Relaxed crystal structures

PbGeO4 (P2/c), relaxed in r2SCAN:
{"group": "P2/c", "cell": {"a": 4.74, "b": 5.665, "c": 5.067, "beta": 94.96}, "sites": [["Ge", "2e", 0, 0.1503, 0.25], ["Pb", "2f", 0.5, 0.6924, 0.25], ["O", "4g", 0.2126, 0.9095, 0.4515], ["O", "4g", 0.2481, 0.3773, 0.3962]]}

Ge3MoO8 (C2/m), relaxed in r2SCAN:
{"group": "C2/m", "cell": {"a": 8.914, "b": 5.928, "c": 4.474, "beta": 89.49}, "sites": [["Mo", "2a", 0, 0, 0], ["Ge", "2b", 0, 0.5, 0], ["Ge", "4f", 0.25, 0.25, 0.5], ["O", "4i", 0.1515, 0, 0.3215], ["O", "4i", 0.1572, 0.5, 0.2969], ["O", "8j", 0.1001, 0.2646, 0.7995]]}

Ge2MoO7 (C2), relaxed in r2SCAN:
{"group": "C2", "cell": {"a": 7.052, "b": 8.014, "c": 4.779, "beta": 103.81}, "sites": [["Mo", "2a", 0, 0.31, 0], ["Ge", "4c", 0.1966, -0.0549, 0.4055], ["O", "2b", 0, 0.8472, 0.5], ["O", "4c", 0.3835, 0.9692, 0.7189], ["O", "4c", 0.123, 0.1401, 0.2567], ["O", "4c", 0.2756, 0.8207, 0.1578]]}

GeMoO4 (P-1), relaxed in r2SCAN:
{"group": "P-1", "cell": {"a": 4.542, "b": 5.462, "c": 4.874, "alpha": 86.49, "beta": 91.52, "gamma": 91.96}, "sites": [["Mo", "2i", -0.0027, 0.1235, 0.2872], ["Ge", "2i", 0.5065, 0.6374, 0.235], ["O", "2i", 0.2723, 0.8626, 0.3971], ["O", "2i", 0.7661, 0.8784, 0.0866], ["O", "2i", 0.2724, 0.3789, 0.4268], ["O", "2i", 0.718, 0.3825, 0.0879]]}

Ge2MoO7 (P1), relaxed in r2SCAN:
{"group": "P1", "cell": {"a": 5.042, "b": 4.993, "c": 4.857, "alpha": 98.81, "beta": 100.08, "gamma": 99.06}, "sites": [["Ge", "1a", 0.69, 0.31, 0], ["Mo", "1a", 0.3049, 0.1366, 0.4044], ["Ge", "1a", 0.8172, 0.739, 0.6157], ["O", "1a", 0.1308, 0.8243, 0.4975], ["O", "1a", 0.3747, 0.3609, 0.7519], ["O", "1a", 0.5999, 0.4972, 0.3313], ["O", "1a", 1.0173, 0.2404, 0.2203], ["O", "1a", 0.696, 0.0512, 0.67], ["O", "1a", 0.4735, 0.0192, 0.1195], ["O", "1a", 0.8961, 0.6071, 0.9206]]}

Ge3MoO9 (P1), relaxed in r2SCAN:
{"group": "P1", "cell": {"a": 4.993, "b": 5.063, "c": 6.414, "alpha": 82.69, "beta": 74.4, "gamma": 81.29}, "sites": [["Mo", "1a", 0.933, 0.987, 0.027], ["Ge", "1a", 0.2566, 0.4196, 0.1166], ["Ge", "1a", 0.4092, 0.3109, 0.5767], ["Ge", "1a", 0.6549, 0.7531, 0.7059], ["O", "1a", 0.0692, 0.1275, 0.2203], ["O", "1a", 0.6034, 0.184, 0.0611], ["O", "1a", 0.1831, 0.2899, 0.847], ["O", "1a", 0.7035, 0.44, 0.6102], ["O", "1a", 0.2864, 0.5014, 0.3727], ["O", "1a", 0.8997, 0.6601, 0.1579], ["O", "1a", 0.3832, 0.7241, 0.9526], ["O", "1a", 0.945, 0.8779, 0.7466], ["O", "1a", 0.5254, -0.0196, 0.5181]]}

Ge3MoO9 (P1), relaxed in r2SCAN:
{"group": "P1", "cell": {"a": 4.936, "b": 4.971, "c": 6.744, "alpha": 84.82, "beta": 74.36, "gamma": 79.49}, "sites": [["Mo", "1a", 0.525, 0.16, 0.735], ["Ge", "1a", -0.0197, 0.0141, 0.0568], ["Ge", "1a", 0.5323, 0.5839, 0.1164], ["Ge", "1a", 0.1459, 0.9018, 0.4714], ["O", "1a", 0.4348, 0.0269, 0.5208], ["O", "1a", 0.0072, 0.1214, 0.2942], ["O", "1a", 0.8912, 0.9128, 0.7127], ["O", "1a", 0.634, 0.2422, 0.0309], ["O", "1a", 0.3536, 0.81, 0.9573], ["O", "1a", 0.1619, 0.2768, 0.8824], ["O", "1a", 0.8274, 0.7133, 0.1331], ["O", "1a", 0.6408, 0.451, 0.6353], ["O", "1a", 0.2911, 0.5839, 0.3638]]}

Ge3MoO9 (P1), relaxed in r2SCAN:
{"group": "P1", "cell": {"a": 4.907, "b": 4.952, "c": 6.369, "alpha": 83.38, "beta": 76.38, "gamma": 82.07}, "sites": [["Mo", "1a", 0.016, 0.031, 0.938], ["Ge", "1a", 0.8978, 0.7936, 0.4457], ["Ge", "1a", 0.4516, 0.9117, 0.2133], ["Ge", "1a", 0.4526, 0.3705, 0.565], ["O", "1a", 0.5419, 0.0354, 0.4763], ["O", "1a", 0.0893, 0.0788, 0.2825], ["O", "1a", 0.6561, 0.1868, 0.0478], ["O", "1a", 0.1946, 0.3303, 0.8106], ["O", "1a", 0.7412, 0.5035, 0.6012], ["O", "1a", 0.2766, 0.604, 0.3937], ["O", "1a", 0.8073, 0.7234, 0.187], ["O", "1a", 0.3409, 0.8142, 0.9746], ["O", "1a", 0.9597, 0.8963, 0.7113]]}

Ge2O3(TeO3) (Cm), relaxed in r2SCAN:
{"group": "Cm", "cell": {"a": 5.044, "b": 8.586, "c": 4.708, "beta": 91.44}, "sites": [["Ge", "4b", 0, 0.1669, 0], ["Te", "2a", 0.4574, 0, 0.5141], ["O", "2a", 0.1425, 0, 0.2434], ["O", "2a", 0.8802, 0, 0.7923], ["O", "4b", 0.194, 0.3092, 0.1955], ["O", "4b", 0.3177, 0.1708, 0.7579]]}

PbGe2O6 (P21212), relaxed in r2SCAN:
{"group": "P2_12_12", "cell": {"a": 4.867, "b": 4.557, "c": 8.634}, "sites": [["Pb", "2a", 0, 0, 0.8855], ["Ge", "2a", 0, 0, 0.258], ["Ge", "2b", 0, 0.5, 0.5535], ["O", "4c", 0.8574, 0.2287, 0.0975], ["O", "4c", 0.319, 0.2138, 0.2845], ["O", "4c", 0.8257, 0.2368, 0.4158]]}
